Relaxed surfaces of Hf5Sc5N8C2 (R-3m)

Miller indices refer to the conventional cell with roughly a = 3.2 Å, c = 78.5 Å. A slab's termination, or an adsorbate's site, needn't be the most stable one. Unless it was free, the lattice is the bulk crystal's, which may come from another functional.

A (0 1 -1 20) slab (8 C, 20 Hf, 32 N and 20 Sc atoms), relaxed in r2SCAN:
80
Lattice="3.2078 0 0 0 32.066 0 0 0 21.8596" pbc="T T F"
C 1.604 1.619 7.473
N 1.604 14.395 7.53
C 1.604 17.652 7.462
N 1.604 20.858 7.542
N 1.604 30.416 7.532
Hf 0 3.237 7.618
N 1.604 4.805 7.567
Sc 0 6.448 7.625
N 1.604 8.003 7.602
Sc 0 9.596 7.63
N 1.604 11.193 7.598
Sc 0 12.753 7.609
Hf 0 16.003 7.576
Hf 0 19.249 7.611
Sc 0 22.433 7.617
N 1.604 24.101 7.57
N 1.604 27.176 7.566
Sc 0 28.847 7.626
Hf 0 32.06 7.589
Hf 0 25.652 7.677
N 0 3.225 9.745
C 0 16.022 9.742
N 0 19.254 9.73
C 0 0.004 9.76
Hf 1.604 1.592 9.811
Sc 1.604 4.854 9.824
N 0 6.408 9.786
Sc 1.604 8.007 9.806
N 0 9.601 9.802
Sc 1.604 11.177 9.794
N 0 12.781 9.784
Hf 1.604 14.41 9.803
Hf 1.604 17.607 9.799
Sc 1.604 20.869 9.809
N 0 22.451 9.76
N 0 25.631 9.755
N 0 28.822 9.782
Hf 1.604 30.457 9.822
Hf 1.604 24.015 9.85
Sc 1.604 27.261 9.855
Sc 0 9.562 12.035
Hf 0 12.825 12.048
Hf 0 16.026 12.038
Sc 0 19.222 12.005
Hf 0 22.468 12.009
Hf 0 0.007 12.057
N 1.604 1.636 12.075
Sc 0 3.24 12.066
N 1.604 4.816 12.058
Sc 0 6.41 12.053
N 1.604 8.009 12.073
N 1.604 11.192 12.115
C 1.604 14.412 12.1
N 1.604 17.66 12.077
N 1.604 20.852 12.105
N 1.604 24.031 12.099
Sc 0 25.614 12.051
N 1.604 27.229 12.129
Hf 0 28.876 12.06
C 1.604 30.461 12.117
Sc 1.604 4.821 14.229
Sc 1.604 7.969 14.234
Hf 1.604 11.18 14.241
Sc 1.604 17.636 14.234
Hf 1.604 20.831 14.182
Sc 1.604 24.05 14.242
Hf 1.604 27.234 14.248
N 0 0.022 14.329
Sc 1.604 1.664 14.25
N 0 3.223 14.262
N 0 6.413 14.257
N 0 9.612 14.293
Hf 1.604 14.423 14.271
N 0 16.066 14.328
N 0 19.306 14.294
N 0 22.381 14.289
N 0 25.625 14.317
Hf 1.604 30.48 14.283
C 0 12.798 14.386
C 0 28.831 14.398

A (0 1 -1 20) slab with H added as an adsorbate (16 C, 1 H, 40 Hf, 64 N and 40 Sc atoms), relaxed in r2SCAN with the first 80 atoms held:
161
Lattice="6.4155 0 0 0 32.066 0 0 0 21.8596" pbc="T T F"
C 1.604 1.619 6.223
C 4.812 1.619 6.223
C 1.604 17.652 6.212
C 4.812 17.652 6.212
N 1.604 4.805 6.317
N 4.812 4.805 6.317
N 1.604 11.193 6.348
N 4.812 11.193 6.348
N 1.604 14.395 6.28
N 4.812 14.395 6.28
Hf 0 16.003 6.326
Hf 3.208 16.003 6.326
N 1.604 20.858 6.292
N 4.812 20.858 6.292
N 1.604 24.101 6.32
N 4.812 24.101 6.32
N 1.604 27.176 6.316
N 4.812 27.176 6.316
N 1.604 30.416 6.282
N 4.812 30.416 6.282
Hf 0 32.06 6.339
Hf 3.208 32.06 6.339
Hf 0 3.237 6.368
Hf 3.208 3.237 6.368
Sc 0 6.448 6.375
Sc 3.208 6.448 6.375
N 1.604 8.003 6.352
N 4.812 8.003 6.352
Sc 0 9.596 6.38
Sc 3.208 9.596 6.38
Sc 0 12.753 6.359
Sc 3.208 12.753 6.359
Hf 0 19.249 6.361
Hf 3.208 19.249 6.361
Sc 0 22.433 6.367
Sc 3.208 22.433 6.367
Hf 0 25.652 6.427
Hf 3.208 25.652 6.427
Sc 0 28.847 6.376
Sc 3.208 28.847 6.376
C 0 0.004 8.51
C 3.208 0.004 8.51
N 0 3.225 8.495
N 3.208 3.225 8.495
N 0 6.408 8.536
N 3.208 6.408 8.536
Sc 1.604 11.177 8.544
Sc 4.812 11.177 8.544
N 0 12.781 8.534
N 3.208 12.781 8.534
C 0 16.022 8.492
C 3.208 16.022 8.492
Hf 1.604 17.607 8.549
Hf 4.812 17.607 8.549
N 0 19.254 8.48
N 3.208 19.254 8.48
N 0 22.451 8.51
N 3.208 22.451 8.51
N 0 25.631 8.505
N 3.208 25.631 8.505
N 0 28.822 8.532
N 3.208 28.822 8.532
Hf 1.604 1.592 8.561
Hf 4.812 1.592 8.561
Sc 1.604 4.854 8.574
Sc 4.812 4.854 8.574
Sc 1.604 8.007 8.556
Sc 4.812 8.007 8.556
N 0 9.601 8.552
N 3.208 9.601 8.552
Hf 1.604 14.41 8.553
Hf 4.812 14.41 8.553
Sc 1.604 20.869 8.559
Sc 4.812 20.869 8.559
Hf 1.604 24.015 8.6
Hf 4.812 24.015 8.6
Sc 1.604 27.261 8.605
Sc 4.812 27.261 8.605
Hf 1.604 30.457 8.572
Hf 4.812 30.457 8.572
Hf 0 0.006 10.805
Hf 3.208 0.006 10.805
N 1.604 1.637 10.823
N 4.812 1.637 10.823
Sc 0 3.238 10.816
Sc 3.208 3.238 10.816
N 1.604 4.817 10.806
N 4.812 4.817 10.806
Sc 0 6.41 10.805
Sc 3.208 6.41 10.805
N 1.604 8.009 10.822
N 4.812 8.009 10.823
Sc 0 9.566 10.786
Sc 3.208 9.566 10.786
Hf 0 12.831 10.795
Hf 3.208 12.831 10.795
C 1.604 14.415 10.849
C 4.812 14.415 10.848
Hf 0 16.028 10.788
Hf 3.208 16.028 10.788
N 1.604 17.669 10.828
N 4.812 17.667 10.819
Sc 0.024 19.248 10.781
Sc 3.184 19.248 10.781
N 1.604 20.861 10.813
Hf 0.023 22.439 10.786
Hf 3.184 22.439 10.786
N 1.604 24.024 10.849
N 4.812 24.022 10.838
Sc 0.002 25.607 10.806
Sc 3.206 25.607 10.806
Hf 0 28.876 10.811
Hf 3.208 28.876 10.811
N 1.604 11.192 10.865
N 4.812 11.192 10.865
N 4.812 20.85 10.864
N 1.604 27.226 10.878
N 4.812 27.226 10.876
C 1.604 30.459 10.866
C 4.812 30.458 10.866
Sc 1.604 1.661 12.999
Sc 4.812 1.661 13
N 0 3.223 13.008
N 3.208 3.223 13.008
Sc 1.604 4.821 12.979
Sc 4.812 4.821 12.979
N 0 6.413 13.003
N 3.208 6.413 13.003
Sc 1.604 7.972 12.984
Sc 4.812 7.972 12.984
N 0 9.612 13.037
N 3.208 9.612 13.037
Hf 1.604 11.185 12.991
Hf 4.812 11.185 12.991
Hf 1.604 14.428 13.019
Hf 4.812 14.43 13.02
Sc 1.604 17.639 12.996
Sc 4.812 17.649 12.977
N 3.218 19.298 13.022
N 6.406 19.298 13.022
Hf 4.812 20.829 12.952
N 3.218 22.39 13.01
N 6.405 22.39 13.01
Sc 1.604 24.042 13.006
Sc 4.812 24.041 12.99
Hf 1.604 27.228 12.999
Hf 4.812 27.226 12.998
Hf 1.604 30.476 13.034
Hf 4.812 30.476 13.033
N 0 0.022 13.078
N 3.208 0.022 13.078
C 0 12.799 13.132
C 3.208 12.799 13.132
N 0.001 16.067 13.073
N 3.207 16.067 13.073
N 3.209 25.625 13.06
N 6.415 25.625 13.06
C 0 28.83 13.143
C 3.208 28.83 13.143
Hf 1.604 20.826 13.208
H 1.604 20.878 15.107

A (0 1 -1 20) slab with H added as an adsorbate (16 C, 1 H, 40 Hf, 64 N and 40 Sc atoms), relaxed in r2SCAN with the first 80 atoms held:
161
Lattice="6.4155 0 0 0 32.066 0 0 0 21.8596" pbc="T T F"
C 1.604 1.619 6.223
C 4.812 1.619 6.223
C 1.604 17.652 6.212
C 4.812 17.652 6.212
N 1.604 4.805 6.317
N 4.812 4.805 6.317
N 1.604 11.193 6.348
N 4.812 11.193 6.348
N 1.604 14.395 6.28
N 4.812 14.395 6.28
Hf 0 16.003 6.326
Hf 3.208 16.003 6.326
N 1.604 20.858 6.292
N 4.812 20.858 6.292
N 1.604 24.101 6.32
N 4.812 24.101 6.32
N 1.604 27.176 6.316
N 4.812 27.176 6.316
N 1.604 30.416 6.282
N 4.812 30.416 6.282
Hf 0 32.06 6.339
Hf 3.208 32.06 6.339
Hf 0 3.237 6.368
Hf 3.208 3.237 6.368
Sc 0 6.448 6.375
Sc 3.208 6.448 6.375
N 1.604 8.003 6.352
N 4.812 8.003 6.352
Sc 0 9.596 6.38
Sc 3.208 9.596 6.38
Sc 0 12.753 6.359
Sc 3.208 12.753 6.359
Hf 0 19.249 6.361
Hf 3.208 19.249 6.361
Sc 0 22.433 6.367
Sc 3.208 22.433 6.367
Hf 0 25.652 6.427
Hf 3.208 25.652 6.427
Sc 0 28.847 6.376
Sc 3.208 28.847 6.376
C 0 0.004 8.51
C 3.208 0.004 8.51
N 0 3.225 8.495
N 3.208 3.225 8.495
N 0 6.408 8.536
N 3.208 6.408 8.536
Sc 1.604 11.177 8.544
Sc 4.812 11.177 8.544
N 0 12.781 8.534
N 3.208 12.781 8.534
C 0 16.022 8.492
C 3.208 16.022 8.492
Hf 1.604 17.607 8.549
Hf 4.812 17.607 8.549
N 0 19.254 8.48
N 3.208 19.254 8.48
N 0 22.451 8.51
N 3.208 22.451 8.51
N 0 25.631 8.505
N 3.208 25.631 8.505
N 0 28.822 8.532
N 3.208 28.822 8.532
Hf 1.604 1.592 8.561
Hf 4.812 1.592 8.561
Sc 1.604 4.854 8.574
Sc 4.812 4.854 8.574
Sc 1.604 8.007 8.556
Sc 4.812 8.007 8.556
N 0 9.601 8.552
N 3.208 9.601 8.552
Hf 1.604 14.41 8.553
Hf 4.812 14.41 8.553
Sc 1.604 20.869 8.559
Sc 4.812 20.869 8.559
Hf 1.604 24.015 8.6
Hf 4.812 24.015 8.6
Sc 1.604 27.261 8.605
Sc 4.812 27.261 8.605
Hf 1.604 30.457 8.572
Hf 4.812 30.457 8.572
Hf 0 0.007 10.802
Hf 3.208 0.007 10.803
N 1.604 1.637 10.824
N 4.812 1.637 10.824
Sc 0 3.237 10.813
Sc 3.208 3.237 10.813
N 1.604 4.814 10.808
N 4.811 4.814 10.808
Sc 0 6.404 10.796
Sc 3.208 6.404 10.799
N 1.603 8.006 10.824
N 4.812 8.006 10.824
Sc 3.208 9.546 10.761
Sc 0 9.554 10.777
Hf 0 12.826 10.796
Hf 3.208 12.834 10.791
Hf 0 16.03 10.787
Hf 3.208 16.033 10.778
N 1.604 17.67 10.824
N 4.812 17.67 10.824
Sc 0 19.227 10.755
Sc 3.208 19.226 10.756
Hf 0 22.473 10.762
Hf 3.208 22.473 10.761
N 1.604 24.037 10.849
N 4.812 24.037 10.849
Sc 0 25.613 10.806
Sc 3.208 25.613 10.806
Hf 0 28.88 10.809
Hf 3.208 28.88 10.809
N 1.603 11.19 10.868
N 4.813 11.19 10.868
C 1.601 14.414 10.854
C 4.815 14.414 10.854
N 1.604 20.853 10.854
N 4.812 20.853 10.854
N 1.604 27.23 10.878
N 4.812 27.23 10.878
C 1.604 30.461 10.866
C 4.812 30.461 10.866
Hf 1.604 20.841 12.93
Hf 4.811 20.841 12.93
Sc 1.604 1.66 12.999
Sc 4.812 1.66 12.999
N 0 3.225 13.01
N 3.208 3.225 13.011
Sc 1.604 4.813 12.977
Sc 4.811 4.813 12.977
N 0 6.417 13.007
N 3.208 6.419 13.01
Sc 1.598 7.95 12.977
Sc 4.817 7.95 12.977
N 3.208 9.63 13.03
Hf 1.639 11.146 12.963
Hf 4.776 11.146 12.963
Hf 1.632 14.47 13.008
Hf 4.784 14.47 13.008
Sc 1.6 17.662 12.98
Sc 4.816 17.662 12.98
N 0 19.308 13.041
N 3.208 19.309 13.043
N 0 22.388 13.038
N 3.208 22.388 13.037
Sc 1.604 24.051 12.995
Sc 4.812 24.051 12.995
Hf 1.604 27.236 12.999
Hf 4.812 27.236 12.999
Hf 1.604 30.482 13.032
Hf 4.812 30.482 13.032
N 0 0.024 13.082
N 3.208 0.024 13.082
N 0 9.622 13.058
C 3.208 12.803 13.144
N 0 16.081 13.077
N 3.208 16.067 13.088
N 0 25.631 13.065
N 3.208 25.63 13.065
C 0 28.834 13.148
C 3.208 28.834 13.148
C 0 12.829 13.197
H 0 12.386 14.233

A (0 1 -1 20) slab (16 C, 40 Hf, 64 N and 40 Sc atoms), relaxed in HSE06+D4 with the first 80 atoms held:
160
Lattice="6.4155 0 0 0 32.066 0 0 0 21.8596" pbc="T T F"
C 1.604 1.619 6.223
C 4.812 1.619 6.223
C 1.604 17.652 6.212
C 4.812 17.652 6.212
N 1.604 4.805 6.317
N 4.812 4.805 6.317
N 1.604 11.193 6.348
N 4.812 11.193 6.348
N 1.604 14.395 6.28
N 4.812 14.395 6.28
Hf 0 16.003 6.326
Hf 3.208 16.003 6.326
N 1.604 20.858 6.292
N 4.812 20.858 6.292
N 1.604 24.101 6.32
N 4.812 24.101 6.32
N 1.604 27.176 6.316
N 4.812 27.176 6.316
N 1.604 30.416 6.282
N 4.812 30.416 6.282
Hf 0 32.06 6.339
Hf 3.208 32.06 6.339
Hf 0 3.237 6.368
Hf 3.208 3.237 6.368
Sc 0 6.448 6.375
Sc 3.208 6.448 6.375
N 1.604 8.003 6.352
N 4.812 8.003 6.352
Sc 0 9.596 6.38
Sc 3.208 9.596 6.38
Sc 0 12.753 6.359
Sc 3.208 12.753 6.359
Hf 0 19.249 6.361
Hf 3.208 19.249 6.361
Sc 0 22.433 6.367
Sc 3.208 22.433 6.367
Hf 0 25.652 6.427
Hf 3.208 25.652 6.427
Sc 0 28.847 6.376
Sc 3.208 28.847 6.376
C 0 0.004 8.51
C 3.208 0.004 8.51
N 0 3.225 8.495
N 3.208 3.225 8.495
N 0 6.408 8.536
N 3.208 6.408 8.536
Sc 1.604 11.177 8.544
Sc 4.812 11.177 8.544
N 0 12.781 8.534
N 3.208 12.781 8.534
C 0 16.022 8.492
C 3.208 16.022 8.492
Hf 1.604 17.607 8.549
Hf 4.812 17.607 8.549
N 0 19.254 8.48
N 3.208 19.254 8.48
N 0 22.451 8.51
N 3.208 22.451 8.51
N 0 25.631 8.505
N 3.208 25.631 8.505
N 0 28.822 8.532
N 3.208 28.822 8.532
Hf 1.604 1.592 8.561
Hf 4.812 1.592 8.561
Sc 1.604 4.854 8.574
Sc 4.812 4.854 8.574
Sc 1.604 8.007 8.556
Sc 4.812 8.007 8.556
N 0 9.601 8.552
N 3.208 9.601 8.552
Hf 1.604 14.41 8.553
Hf 4.812 14.41 8.553
Sc 1.604 20.869 8.559
Sc 4.812 20.869 8.559
Hf 1.604 24.015 8.6
Hf 4.812 24.015 8.6
Sc 1.604 27.261 8.605
Sc 4.812 27.261 8.605
Hf 1.604 30.457 8.572
Hf 4.812 30.457 8.572
Sc 0 19.224 10.728
Sc 3.208 19.224 10.728
Hf 0 22.472 10.728
Hf 3.208 22.472 10.728
Hf 0 -0.001 10.785
Hf 3.208 -0.001 10.785
N 1.604 1.647 10.804
N 4.812 1.647 10.804
Sc 0 3.239 10.785
Sc 3.208 3.239 10.785
N 1.604 4.816 10.772
N 4.812 4.816 10.772
Sc 0 6.41 10.768
Sc 3.208 6.41 10.768
N 1.604 8.006 10.786
N 4.812 8.006 10.786
Sc 0 9.562 10.756
Sc 3.208 9.562 10.756
N 1.604 11.183 10.829
N 4.812 11.183 10.829
Hf 0 12.832 10.777
Hf 3.208 12.832 10.777
C 1.604 14.409 10.831
C 4.812 14.409 10.831
Hf 0 16.026 10.764
Hf 3.208 16.026 10.764
N 1.604 17.67 10.81
N 4.812 17.67 10.81
N 1.604 20.848 10.826
N 4.812 20.848 10.826
N 1.604 24.04 10.836
N 4.812 24.04 10.836
Sc 0 25.605 10.772
Sc 3.208 25.605 10.772
N 1.604 27.221 10.849
N 4.812 27.221 10.849
Hf 0 28.88 10.785
Hf 3.208 28.88 10.785
C 1.604 30.46 10.85
C 4.812 30.46 10.85
Sc 1.604 4.825 12.924
Sc 4.812 4.825 12.924
N 0 6.41 12.949
N 3.208 6.41 12.949
Sc 1.604 7.968 12.927
Sc 4.812 7.968 12.927
Hf 1.604 11.176 12.949
Hf 4.812 11.176 12.949
Sc 1.604 17.639 12.942
Sc 4.812 17.639 12.942
Hf 1.604 20.839 12.893
Hf 4.812 20.839 12.893
Sc 1.604 24.047 12.95
Sc 4.812 24.047 12.95
N 0 0.034 13.043
N 3.208 0.034 13.043
Sc 1.604 1.67 12.954
Sc 4.812 1.67 12.954
N 0 3.23 12.96
N 3.208 3.23 12.96
N 0 9.599 12.988
N 3.208 9.599 12.988
Hf 1.604 14.419 12.993
Hf 4.812 14.419 12.993
N 0 16.077 13.042
N 3.208 16.077 13.042
N 0 19.303 12.996
N 3.208 19.303 12.996
N 0 22.381 13.008
N 3.208 22.381 13.008
N 0 25.621 13.025
N 3.208 25.621 13.025
Hf 1.604 27.226 12.96
Hf 4.812 27.226 12.96
Hf 1.604 30.476 13.009
Hf 4.812 30.476 13.009
C 0 12.793 13.102
C 3.208 12.793 13.102
C 0 28.832 13.112
C 3.208 28.832 13.112

A (0 1 -1 20) slab with H added as an adsorbate (16 C, 1 H, 40 Hf, 64 N and 40 Sc atoms), relaxed in HSE06+D4 with the first 80 atoms held:
161
Lattice="6.4155 0 0 0 32.066 0 0 0 21.8596" pbc="T T F"
C 1.604 1.619 6.223
C 4.812 1.619 6.223
C 1.604 17.652 6.212
C 4.812 17.652 6.212
N 1.604 4.805 6.317
N 4.812 4.805 6.317
N 1.604 11.193 6.348
N 4.812 11.193 6.348
N 1.604 14.395 6.28
N 4.812 14.395 6.28
Hf 0 16.003 6.326
Hf 3.208 16.003 6.326
N 1.604 20.858 6.292
N 4.812 20.858 6.292
N 1.604 24.101 6.32
N 4.812 24.101 6.32
N 1.604 27.176 6.316
N 4.812 27.176 6.316
N 1.604 30.416 6.282
N 4.812 30.416 6.282
Hf 0 32.06 6.339
Hf 3.208 32.06 6.339
Hf 0 3.237 6.368
Hf 3.208 3.237 6.368
Sc 0 6.448 6.375
Sc 3.208 6.448 6.375
N 1.604 8.003 6.352
N 4.812 8.003 6.352
Sc 0 9.596 6.38
Sc 3.208 9.596 6.38
Sc 0 12.753 6.359
Sc 3.208 12.753 6.359
Hf 0 19.249 6.361
Hf 3.208 19.249 6.361
Sc 0 22.433 6.367
Sc 3.208 22.433 6.367
Hf 0 25.652 6.427
Hf 3.208 25.652 6.427
Sc 0 28.847 6.376
Sc 3.208 28.847 6.376
C 0 0.004 8.51
C 3.208 0.004 8.51
N 0 3.225 8.495
N 3.208 3.225 8.495
N 0 6.408 8.536
N 3.208 6.408 8.536
Sc 1.604 11.177 8.544
Sc 4.812 11.177 8.544
N 0 12.781 8.534
N 3.208 12.781 8.534
C 0 16.022 8.492
C 3.208 16.022 8.492
Hf 1.604 17.607 8.549
Hf 4.812 17.607 8.549
N 0 19.254 8.48
N 3.208 19.254 8.48
N 0 22.451 8.51
N 3.208 22.451 8.51
N 0 25.631 8.505
N 3.208 25.631 8.505
N 0 28.822 8.532
N 3.208 28.822 8.532
Hf 1.604 1.592 8.561
Hf 4.812 1.592 8.561
Sc 1.604 4.854 8.574
Sc 4.812 4.854 8.574
Sc 1.604 8.007 8.556
Sc 4.812 8.007 8.556
N 0 9.601 8.552
N 3.208 9.601 8.552
Hf 1.604 14.41 8.553
Hf 4.812 14.41 8.553
Sc 1.604 20.869 8.559
Sc 4.812 20.869 8.559
Hf 1.604 24.015 8.6
Hf 4.812 24.015 8.6
Sc 1.604 27.261 8.605
Sc 4.812 27.261 8.605
Hf 1.604 30.457 8.572
Hf 4.812 30.457 8.572
Hf 0.023 22.441 10.749
Hf 3.185 22.441 10.749
Hf 0 -0.001 10.786
Hf 3.208 -0.001 10.786
N 1.604 1.648 10.805
N 4.812 1.647 10.805
Sc 0 3.239 10.786
Sc 3.207 3.239 10.786
N 1.604 4.816 10.774
N 4.812 4.816 10.773
Sc 0 6.41 10.77
Sc 3.208 6.41 10.77
N 1.604 8.007 10.787
N 4.812 8.007 10.787
Sc 0 9.563 10.757
Sc 3.208 9.563 10.757
N 1.604 11.184 10.831
N 4.812 11.184 10.832
Hf 0 12.832 10.778
Hf 3.208 12.832 10.778
C 1.604 14.41 10.832
C 4.812 14.411 10.831
Hf 0.001 16.028 10.768
Hf 3.207 16.028 10.768
N 1.604 17.671 10.811
N 4.812 17.669 10.8
Sc 0.024 19.251 10.752
Sc 3.184 19.251 10.752
N 4.812 20.848 10.831
N 1.604 20.855 10.788
N 1.604 24.033 10.834
N 4.812 24.028 10.825
Sc 0.002 25.604 10.774
Sc 3.206 25.604 10.774
N 4.812 27.216 10.848
Hf 0.001 28.88 10.787
Hf 3.207 28.88 10.787
N 1.604 27.219 10.851
C 1.604 30.459 10.851
C 4.812 30.458 10.852
Sc 1.604 4.824 12.926
Sc 4.812 4.824 12.927
Sc 1.604 7.968 12.929
Sc 4.812 7.968 12.929
Sc 4.812 17.652 12.937
Hf 4.812 20.833 12.91
Sc 4.812 24.039 12.947
N 0 0.032 13.044
N 3.208 0.032 13.044
Sc 1.604 1.669 12.956
Sc 4.812 1.668 12.956
N 0 3.229 12.963
N 3.208 3.229 12.963
N 0 6.411 12.95
N 3.208 6.411 12.95
N 0 9.599 12.989
N 3.208 9.599 12.989
Hf 1.604 11.177 12.952
Hf 4.812 11.178 12.953
Hf 1.604 14.419 12.996
Hf 4.812 14.424 12.995
N 0.001 16.076 13.037
N 3.207 16.076 13.037
Sc 1.604 17.641 12.955
N 3.222 19.295 12.972
N 6.402 19.295 12.972
N 3.218 22.391 12.977
N 6.405 22.391 12.977
Sc 1.604 24.04 12.962
N 0 25.619 13.018
N 3.208 25.619 13.018
Hf 1.604 27.223 12.963
Hf 4.812 27.221 12.961
Hf 1.604 30.474 13.011
Hf 4.812 30.474 13.011
C 0 12.793 13.103
C 3.208 12.793 13.103
C 0 28.83 13.111
C 3.208 28.83 13.111
Hf 1.604 20.832 13.154
H 1.604 20.854 15.062
